Relaxed structures from a DFT study of N on Si's site in Si3N4 (P63/m)

They can include metastable forms and reference structures, such as a clean host or a free molecule. Learned potentials proposed many of the starting structures, and made any amorphous part.

A periodic cell (N97Si71, charge -1), relaxed in DD-r2SCAN (24.8% exact exchange):
168
Lattice="0 -13.1054 0 11.3496 -6.5527 0 -3.7832 6.5527 11.5686" pbc="T T T"
N 8.587 -15.244 0.725
Si 5.36 -14.596 0.734
Si 9.994 -14.253 0.714
N 5.164 -12.876 0.735
N 8.936 -11.165 0.719
N 1.391 -11.12 0.732
Si -0.206 -10.447 0.729
Si 7.367 -10.425 0.733
N 0.016 -8.738 0.721
N 4.82 -8.683 0.743
N 7.59 -8.738 0.673
Si 1.592 -8.055 0.726
Si 9.158 -8.058 0.73
N 1.402 -6.342 0.72
N 9.013 -6.338 0.709
N 5.156 -4.507 0.682
Si 3.576 -3.867 0.708
N 1.02 -2.16 0.721
N 3.773 -2.154 0.726
Si 2.4 -1.126 0.726
Si 6.246 -7.648 0.757
N 6.318 -6.636 2.015
Si 6.014 -5.045 2.109
N 10.332 -17.491 2.165
Si 7.783 -15.737 2.173
N 6.208 -15.027 2.17
N 2.39 -13.275 2.17
N 9.977 -13.327 2.164
Si 5.179 -11.924 2.183
Si 2.227 -11.551 2.183
Si 9.765 -11.61 2.173
N 6.565 -10.931 2.172
N 3.818 -10.844 2.239
Si 4.025 -9.123 2.189
N 2.43 -8.478 2.188
N 10.001 -8.493 2.162
Si 1.374 -5.396 2.167
Si 8.903 -5.412 2.168
N -0.001 -4.369 2.166
N 2.765 -4.378 2.152
N 7.584 -4.31 2.168
Si 0.199 -2.654 2.167
N 8.58 -15.267 3.632
Si 5.364 -14.612 3.612
Si 9.979 -14.257 3.62
N 5.172 -12.897 3.616
N 8.927 -11.244 3.614
N 1.369 -11.134 3.622
Si -0.222 -10.452 3.609
Si 7.391 -10.385 3.621
N 0.002 -8.744 3.623
Si 1.577 -8.063 3.632
Si 9.082 -8.087 3.61
N 1.404 -6.348 3.62
N 9.005 -6.342 3.61
N 5.156 -4.535 3.565
Si 3.57 -3.88 3.591
N 1.024 -2.173 3.609
N 3.778 -2.172 3.607
Si 2.403 -1.143 3.605
N 7.629 -8.792 3.667
N 4.763 -8.548 3.789
N 5.095 -7.263 3.945
N 5.756 -6.861 4.987
Si 8.949 -5.429 5.039
Si -1.583 -5.058 5.05
Si 5.922 -5.012 4.996
N 2.775 -4.395 5.046
Si 5.174 -11.97 5.064
Si 2.18 -11.613 5.063
N 6.548 -10.961 5.061
N 3.774 -10.949 5.066
N 2.397 -8.528 5.094
N -1.381 -6.775 5.076
Si 1.37 -5.4 5.061
N 0 -4.37 5.063
N 7.536 -4.428 5.056
Si 0.203 -2.655 5.056
Si 7.764 -2.696 5.058
N 6.194 -1.973 5.06
N -1.339 -1.928 5.068
N 2.367 -0.215 5.06
N -1.025 2.171 5.065
Si 3.946 -9.273 5.168
N 8.572 -15.301 6.503
N 5.178 -12.912 6.511
N 1.36 -11.154 6.508
N 8.937 -11.154 6.502
Si -0.218 -10.452 6.508
Si 7.357 -10.465 6.487
N -0.01 -8.746 6.528
N 7.558 -8.748 6.515
Si 1.565 -8.065 6.534
Si 9.151 -8.074 6.489
Si 6.151 -7.804 6.498
Si -1.387 -7.717 6.511
N 8.933 -6.357 6.499
N 1.402 -6.35 6.513
N 5.142 -4.606 6.482
Si 3.563 -3.897 6.497
N 1.024 -2.191 6.51
N 3.783 -2.194 6.495
Si 5.365 -1.521 6.507
Si 2.404 -1.166 6.501
N 4.765 -8.785 6.574
N 6.556 -10.947 7.949
N 6.145 -6.782 7.902
Si 5.975 -5.058 7.93
Si -1.587 -5.046 7.949
N 2.771 -4.397 7.948
N 7.555 -4.381 7.948
N -1.369 -1.959 7.95
N 2.373 -0.221 7.937
Si -2.419 1.14 7.946
Si 5.16 -11.966 7.957
N 3.77 -10.945 7.969
Si 3.962 -9.244 8.016
N 2.401 -8.516 7.978
N -1.417 -6.765 7.953
Si 1.371 -5.404 7.959
N -0.005 -4.376 7.957
Si 0.207 -2.667 7.955
Si 7.768 -2.673 7.956
N 6.196 -1.968 7.951
Si 2.186 1.488 7.956
N -1.022 2.155 7.951
Si 7.36 -10.445 9.395
N -0.008 -8.736 9.408
N 4.795 -8.719 9.421
N 7.569 -8.736 9.392
Si 1.572 -8.057 9.422
Si -1.384 -7.702 9.403
Si 6.194 -7.705 9.385
N 1.39 -6.341 9.409
N -2.408 -4.584 9.398
N 5.15 -4.613 9.383
Si 3.577 -3.896 9.397
N 1.015 -2.179 9.399
N 3.787 -2.192 9.372
Si -2.194 -1.512 9.399
Si 5.367 -1.515 9.403
Si 2.409 -1.157 9.391
N -2.387 0.204 9.396
N 5.196 0.202 9.399
N 1.363 1.96 9.389
Si -0.211 2.658 9.396
N -2.771 4.38 9.395
Si 5.164 -11.954 10.848
N 3.786 -10.917 10.843
N 6.563 -10.932 10.842
N 6.183 -6.758 10.827
N -1.414 -6.743 10.841
Si -1.576 -5.024 10.848
Si 5.983 -5.042 10.841
N 2.779 -4.388 10.845
N 7.566 -4.366 10.84
Si 7.776 -2.658 10.849
N 6.205 -1.962 10.839
N -1.357 -1.949 10.85
N 2.381 -0.21 10.8
Si -2.411 1.154 10.842
Si 2.197 1.498 10.844
N -1.022 2.175 10.838
Si 3.988 -9.211 10.87
N 2.418 -8.487 10.859
Si 1.379 -5.388 10.856
N 0.006 -4.352 10.865
Si 0.229 -2.641 10.869

A periodic cell (N97Si71, charge +1), relaxed in r2SCAN:
168
Lattice="0 -13.173 0 11.4081 -6.5865 0 -3.8027 6.5865 11.6245" pbc="T T T"
N 8.626 -15.358 0.728
Si 5.39 -14.696 0.726
Si 10.022 -14.32 0.722
N 5.202 -12.968 0.727
N 1.384 -11.19 0.732
N 8.974 -11.214 0.706
Si -0.205 -10.488 0.728
Si 7.396 -10.519 0.713
N 0.007 -8.77 0.739
N 4.831 -8.766 0.716
Si 1.602 -8.093 0.734
Si 9.197 -8.105 0.726
N 1.396 -6.373 0.732
N 9.004 -6.383 0.732
Si 3.591 -3.936 0.741
N 1 -2.158 0.741
N 3.805 -2.215 0.73
Si 2.423 -1.159 0.734
N 7.617 -8.806 0.751
Si 6.242 -7.796 0.781
N 5.168 -4.706 0.774
N 10.39 -17.574 2.18
Si 7.806 -15.861 2.176
N 6.225 -15.151 2.18
N 2.412 -13.361 2.181
N 9.968 -13.361 2.181
Si 5.174 -12.019 2.178
Si 2.217 -11.633 2.188
Si 9.786 -11.63 2.178
N 6.566 -10.986 2.166
N 3.816 -10.938 2.212
Si 4.056 -9.227 2.167
N 9.986 -8.553 2.202
N 2.471 -8.52 2.194
Si 1.351 -5.419 2.181
Si 8.994 -5.422 2.176
Si 6.003 -5.107 2.239
N -0.029 -4.372 2.187
N 2.757 -4.403 2.185
N 7.585 -4.418 2.184
Si 0.185 -2.655 2.192
N 6.179 -6.912 2.361
N 8.623 -15.374 3.63
Si 5.389 -14.694 3.632
Si 10.015 -14.325 3.626
N 5.208 -12.965 3.632
N 1.377 -11.188 3.64
N 8.928 -11.11 3.627
Si -0.211 -10.487 3.636
Si 7.308 -10.457 3.629
N 0.005 -8.769 3.63
N 4.995 -8.707 3.632
N 7.438 -8.662 3.632
Si 1.596 -8.086 3.632
Si 9.143 -8.051 3.634
N 6.215 -7.775 3.633
N 1.38 -6.368 3.632
N 9.014 -6.351 3.634
N 5.141 -4.62 3.632
Si 3.557 -3.898 3.632
N 3.792 -2.188 3.635
N 1.001 -2.143 3.636
Si 2.418 -1.135 3.639
N 6.178 -6.913 4.904
Si 6.003 -5.108 5.024
Si 5.174 -12.019 5.086
Si 2.217 -11.633 5.092
N 6.566 -10.985 5.092
N 3.816 -10.939 5.059
Si 4.056 -9.227 5.097
N 2.471 -8.521 5.069
N -1.441 -6.774 5.069
Si 1.351 -5.419 5.083
Si 8.994 -5.422 5.093
Si -1.622 -5.043 5.075
N -0.028 -4.372 5.077
N 2.757 -4.403 5.08
N 7.585 -4.419 5.078
Si 0.185 -2.654 5.078
Si 7.806 -2.689 5.085
N -1.422 -1.966 5.067
N 6.225 -1.978 5.083
N 2.413 -0.188 5.099
N -1.017 2.184 5.092
N 8.625 -15.36 6.532
N 5.203 -12.968 6.537
N 8.974 -11.21 6.544
Si -0.204 -10.49 6.545
Si 7.395 -10.518 6.545
N 0.007 -8.771 6.519
N 4.831 -8.766 6.548
N 7.617 -8.805 6.515
Si 1.601 -8.094 6.529
Si 9.197 -8.104 6.542
Si 6.241 -7.796 6.485
Si -1.387 -7.735 6.526
N 1.396 -6.373 6.531
N 9.004 -6.382 6.537
N 5.168 -4.707 6.489
Si 3.591 -3.936 6.523
N 1.001 -2.155 6.53
N 3.806 -2.215 6.541
Si 5.391 -1.523 6.537
Si 2.425 -1.158 6.548
N 1.384 -11.194 6.551
N 6.219 -6.815 7.93
Si 5.182 -12.022 7.995
N 3.802 -10.98 7.99
N 6.585 -11.003 7.996
Si 4.008 -9.265 7.999
N 2.431 -8.551 7.984
N -1.41 -6.797 7.988
Si 1.378 -5.432 7.988
Si -1.589 -5.073 7.994
Si 6.022 -5.092 7.961
N 0.001 -4.387 7.991
N 2.788 -4.419 7.981
N 7.604 -4.395 7.98
Si 0.211 -2.669 7.99
Si 7.816 -2.677 7.991
N -1.376 -1.968 7.992
N 6.228 -1.976 7.989
N 2.404 -0.215 8.014
Si -2.419 1.156 7.994
Si 2.212 1.51 8.008
N -1.012 2.172 7.996
Si 7.4 -10.506 9.447
N 0.003 -8.791 9.441
N 4.822 -8.762 9.44
N 7.61 -8.789 9.436
Si 1.59 -8.108 9.441
Si -1.38 -7.748 9.443
Si 6.231 -7.75 9.418
N 1.404 -6.384 9.441
N -2.424 -4.623 9.448
N 5.182 -4.639 9.415
Si 3.599 -3.926 9.432
N 1.02 -2.173 9.448
Si -2.21 -1.518 9.448
Si 5.396 -1.524 9.446
N -2.398 0.206 9.446
N 5.211 0.202 9.448
N -2.785 4.408 9.447
N 3.809 -2.208 9.457
Si 2.432 -1.165 9.474
N 1.379 1.948 9.471
Si -0.205 2.665 9.455
Si 5.186 -12.018 10.9
N 3.802 -10.98 10.906
N 6.591 -10.998 10.903
Si 4.013 -9.261 10.897
N 2.425 -8.562 10.898
N -1.404 -6.799 10.901
N 6.198 -6.799 10.877
Si 1.379 -5.436 10.893
Si -1.591 -5.074 10.902
Si 6.017 -5.075 10.879
N 0 -4.393 10.906
N 2.785 -4.42 10.886
N 7.605 -4.389 10.897
Si 0.206 -2.678 10.89
Si 7.815 -2.672 10.903
N -1.37 -1.961 10.904
N 6.228 -1.972 10.902
Si -2.424 1.156 10.899
Si 2.219 1.495 10.926
N -1.015 2.168 10.907
N 2.419 -0.228 10.961

A periodic cell (N97Si71, net moment 1 μB), relaxed in r2SCAN:
168
Lattice="0 -13.173 0 11.4081 -6.5865 0 -3.8027 6.5865 11.6245" pbc="T T T"
N 8.609 -15.385 0.737
Si 5.369 -14.695 0.689
N 5.212 -12.969 0.721
N 1.371 -11.202 0.733
N 8.968 -11.224 0.745
Si -0.217 -10.504 0.727
Si 7.391 -10.505 0.732
N -0.015 -8.787 0.737
N 4.805 -8.762 0.727
N 7.598 -8.79 0.732
Si 1.578 -8.112 0.725
Si 9.189 -8.112 0.731
Si 6.215 -7.754 0.722
N 1.389 -6.388 0.726
N 9.01 -6.387 0.718
N 5.156 -4.629 0.709
Si 3.573 -3.918 0.714
N 3.782 -2.201 0.716
Si 2.399 -1.161 0.731
Si 9.998 -14.35 0.759
N 1.002 -2.189 0.75
N 6.198 -15.173 2.127
N 10.374 -17.588 2.179
Si 7.753 -15.899 2.151
N 2.39 -13.38 2.183
N 9.888 -13.441 2.245
Si 5.19 -12.026 2.18
Si 2.211 -11.654 2.181
Si 9.782 -11.693 2.209
N 3.806 -10.983 2.191
N 6.582 -10.993 2.188
Si 4.002 -9.259 2.185
N 2.404 -8.569 2.185
N 10.025 -8.541 2.194
N 6.179 -6.804 2.172
Si 1.361 -5.441 2.179
Si 8.973 -5.437 2.165
Si 5.98 -5.091 2.158
N -0.033 -4.417 2.19
N 2.758 -4.409 2.169
N 7.571 -4.427 2.151
Si 0.19 -2.692 2.194
Si 5.407 -14.726 3.58
N 5.252 -12.997 3.631
N 1.373 -11.2 3.632
Si -0.215 -10.505 3.631
Si 7.392 -10.483 3.64
N -0.06 -8.787 3.645
N 7.605 -8.764 3.643
N 4.822 -8.75 3.634
Si 1.551 -8.113 3.636
Si 9.194 -8.077 3.644
Si 6.224 -7.726 3.635
N 1.394 -6.386 3.635
N 8.983 -6.344 3.643
N 5.141 -4.622 3.605
Si 3.563 -3.909 3.619
N 1.022 -2.189 3.635
N 3.807 -2.196 3.628
Si 2.419 -1.155 3.631
N 8.445 -15.453 3.71
Si 9.92 -14.379 3.732
N 8.968 -11.199 3.654
N 7.623 -2.798 4.803
N 7.561 -4.22 4.955
N 6.336 -2.14 4.985
Si 5.207 -12.033 5.08
Si 2.215 -11.651 5.086
N 3.818 -10.991 5.082
N 6.586 -10.98 5.091
Si 4.015 -9.265 5.08
N 2.425 -8.564 5.072
N -1.441 -6.795 5.124
N 6.226 -6.736 5.082
Si 1.373 -5.43 5.086
Si 8.98 -5.344 5.068
Si -1.601 -5.071 5.105
Si 5.969 -5.018 5.063
N -0.008 -4.387 5.094
N 2.777 -4.405 5.081
Si 0.215 -2.67 5.094
N -1.362 -1.934 5.089
N 2.412 -0.204 5.079
N -1.01 2.192 5.087
N 5.29 -13.016 6.509
N 1.376 -11.201 6.533
Si -0.212 -10.466 6.545
Si 7.402 -10.48 6.543
N 0.036 -8.762 6.544
N 7.607 -8.757 6.534
N 4.828 -8.747 6.526
Si 1.612 -8.098 6.535
Si 9.192 -8.061 6.526
Si 6.226 -7.715 6.54
N 1.426 -6.371 6.538
N 8.962 -6.326 6.505
N 5.18 -4.611 6.539
Si 3.594 -3.907 6.533
N 1.052 -2.171 6.535
N 3.868 -2.196 6.492
Si 5.502 -1.583 6.526
Si 2.469 -1.157 6.527
N 8.986 -11.182 6.556
Si -1.383 -7.748 6.596
N 8.729 -15.342 6.693
Si 5.211 -12.045 7.971
N 3.825 -10.996 7.964
N 6.591 -10.992 7.989
Si 4.03 -9.271 7.982
N 2.45 -8.558 7.986
N -1.344 -6.754 8.035
N 6.184 -6.787 8.003
Si 1.379 -5.419 7.989
Si -1.578 -5.051 8.008
Si 6.021 -5.059 8.001
N 0.009 -4.361 7.992
N 2.788 -4.397 7.987
N 7.604 -4.391 7.984
Si 7.863 -2.67 7.995
Si 0.218 -2.647 7.984
N 6.247 -2.008 8.009
N -1.366 -1.923 7.974
N 2.424 -0.212 7.982
Si -2.423 1.173 7.986
Si 2.221 1.515 7.978
N -0.999 2.154 7.992
Si 7.396 -10.495 9.446
N 0.004 -8.786 9.445
N 4.828 -8.776 9.446
N 7.605 -8.778 9.443
Si 1.594 -8.105 9.426
N 1.421 -6.376 9.439
Si 3.594 -3.915 9.446
N 1.015 -2.161 9.446
N 3.804 -2.2 9.438
Si -2.213 -1.509 9.437
Si 5.401 -1.536 9.442
Si 2.428 -1.157 9.44
N -2.408 0.21 9.437
N 5.229 0.193 9.433
N 1.383 1.962 9.433
Si -0.206 2.669 9.44
Si -1.386 -7.743 9.456
Si 6.22 -7.742 9.457
N -2.424 -4.6 9.455
N 5.174 -4.625 9.455
N -2.784 4.409 9.495
Si 5.185 -12.028 10.885
N 3.799 -10.99 10.884
N 6.584 -11.002 10.896
Si 4.006 -9.276 10.888
N 2.425 -8.562 10.881
N -1.414 -6.792 10.914
N 6.176 -6.807 10.926
Si 1.379 -5.429 10.892
Si -1.594 -5.069 10.904
Si 6.005 -5.079 10.914
N -0.003 -4.39 10.898
N 2.78 -4.407 10.899
N 7.593 -4.399 10.908
Si 0.202 -2.672 10.894
Si 7.806 -2.68 10.916
N -1.384 -1.966 10.894
N 6.217 -1.985 10.909
N 2.398 -0.214 10.896
Si -2.433 1.152 10.893
Si 2.206 1.508 10.887
N -1.024 2.163 10.888

A periodic cell (N97Si71, charge -1), relaxed in r2SCAN:
168
Lattice="0 -13.173 0 11.4081 -6.5865 0 -3.8027 6.5865 11.6245" pbc="T T T"
N 8.631 -15.325 0.727
Si 5.389 -14.672 0.737
Si 10.044 -14.328 0.716
N 5.192 -12.945 0.738
N 1.396 -11.18 0.735
N 8.982 -11.222 0.723
Si -0.207 -10.501 0.732
Si 7.405 -10.481 0.737
N 0.015 -8.784 0.723
N 7.627 -8.782 0.683
N 4.843 -8.731 0.748
Si 1.6 -8.097 0.73
Si 9.204 -8.101 0.735
N 1.41 -6.376 0.724
N 9.051 -6.372 0.715
N 5.183 -4.535 0.688
Si 3.595 -3.889 0.713
N 1.027 -2.172 0.724
N 3.794 -2.168 0.73
Si 2.414 -1.133 0.729
Si 6.272 -7.694 0.766
N 6.329 -6.683 2.048
Si 6.04 -5.071 2.127
N 10.386 -17.582 2.176
Si 7.823 -15.823 2.182
N 6.24 -15.107 2.18
N 10.026 -13.395 2.173
N 2.401 -13.346 2.181
Si 5.205 -11.988 2.193
Si 9.815 -11.669 2.184
Si 2.236 -11.614 2.193
N 6.599 -10.99 2.183
N 3.835 -10.906 2.246
Si 4.043 -9.177 2.202
N 2.441 -8.524 2.197
N 10.054 -8.535 2.173
Si 1.381 -5.425 2.178
Si 8.954 -5.439 2.18
N 0 -4.391 2.177
N 2.78 -4.402 2.163
N 7.621 -4.34 2.176
Si 0.2 -2.667 2.178
N 8.624 -15.348 3.648
Si 5.392 -14.688 3.629
Si 10.029 -14.331 3.636
N 5.2 -12.965 3.634
N 8.973 -11.3 3.631
N 1.375 -11.193 3.64
Si -0.222 -10.505 3.627
Si 7.427 -10.438 3.638
N 0.002 -8.788 3.64
Si 1.586 -8.104 3.649
Si 9.131 -8.129 3.628
N 1.41 -6.381 3.637
N 9.051 -6.375 3.628
N 5.184 -4.553 3.585
Si 3.588 -3.899 3.61
N 1.03 -2.184 3.628
N 3.797 -2.182 3.625
Si 2.415 -1.148 3.624
N 7.667 -8.834 3.68
N 4.798 -8.604 3.794
N 5.104 -7.28 3.938
N 5.796 -6.888 5.005
Si 5.953 -5.042 5.024
Si 5.2 -12.03 5.088
Si 2.193 -11.671 5.088
N 3.795 -11.003 5.089
N 6.583 -11.018 5.085
N 2.411 -8.57 5.116
N -1.39 -6.809 5.099
Si 8.994 -5.457 5.065
Si 1.378 -5.428 5.086
Si -1.591 -5.083 5.074
N 0 -4.392 5.088
N 2.789 -4.418 5.072
N 7.575 -4.45 5.081
Si 0.204 -2.669 5.082
Si 7.804 -2.709 5.082
N 6.228 -1.981 5.084
N -1.345 -1.937 5.093
N 2.379 -0.214 5.086
N -1.031 2.181 5.089
Si 3.972 -9.315 5.182
N 8.617 -15.378 6.535
N 5.205 -12.978 6.543
N 1.367 -11.211 6.54
N 8.983 -11.211 6.534
Si -0.219 -10.506 6.54
Si 7.395 -10.517 6.518
N 7.598 -8.793 6.546
Si 9.199 -8.116 6.521
Si -1.394 -7.757 6.542
Si 6.185 -7.836 6.516
N 1.41 -6.383 6.544
N 8.98 -6.39 6.531
N 5.169 -4.625 6.516
Si 3.581 -3.916 6.53
N 1.029 -2.2 6.543
N 3.803 -2.203 6.528
Si 5.393 -1.528 6.539
Si 2.417 -1.169 6.535
N -0.009 -8.791 6.558
N 4.793 -8.826 6.598
Si 1.575 -8.107 6.563
N 6.178 -6.815 7.938
Si 5.187 -12.027 7.995
N 3.791 -10.999 8.006
N 6.59 -11.005 7.988
Si 3.986 -9.288 8.047
N 2.415 -8.559 8.015
N -1.424 -6.8 7.991
Si 1.378 -5.431 7.997
Si -1.595 -5.071 7.988
Si 6.006 -5.084 7.968
N -0.004 -4.397 7.997
N 2.785 -4.419 7.988
N 7.594 -4.403 7.988
Si 0.209 -2.68 7.995
Si 7.808 -2.686 7.994
N -1.375 -1.968 7.989
N 6.229 -1.977 7.99
N 2.385 -0.221 7.979
Si -2.432 1.146 7.985
Si 2.199 1.498 7.994
N -1.027 2.165 7.99
Si 7.398 -10.499 9.44
N 7.609 -8.782 9.438
Si -1.39 -7.741 9.448
Si 6.227 -7.745 9.426
N -2.421 -4.609 9.444
N 5.176 -4.637 9.429
Si 3.595 -3.916 9.444
N 1.021 -2.187 9.448
N 3.807 -2.203 9.422
Si -2.205 -1.52 9.445
Si 5.395 -1.522 9.449
Si 2.422 -1.162 9.442
N -2.399 0.204 9.442
N 5.222 0.203 9.445
N 1.37 1.969 9.435
Si -0.213 2.671 9.442
N -2.785 4.404 9.441
N -0.007 -8.781 9.453
N 4.82 -8.763 9.463
Si 1.581 -8.099 9.465
N 1.399 -6.375 9.454
Si 5.189 -12.016 10.901
N 3.805 -10.973 10.894
N 6.596 -10.992 10.895
Si 4.01 -9.258 10.919
N 2.431 -8.532 10.91
N -1.421 -6.779 10.894
N 6.213 -6.793 10.878
Si 1.387 -5.417 10.908
Si -1.584 -5.052 10.9
Si 6.013 -5.069 10.893
N 0.006 -4.376 10.917
N 2.793 -4.411 10.898
N 7.605 -4.389 10.893
Si 0.229 -2.656 10.922
Si 7.816 -2.671 10.901
N -1.364 -1.959 10.903
N 6.237 -1.97 10.893
N 2.394 -0.21 10.862
Si -2.423 1.16 10.895
Si 2.209 1.508 10.897
N -1.027 2.184 10.891
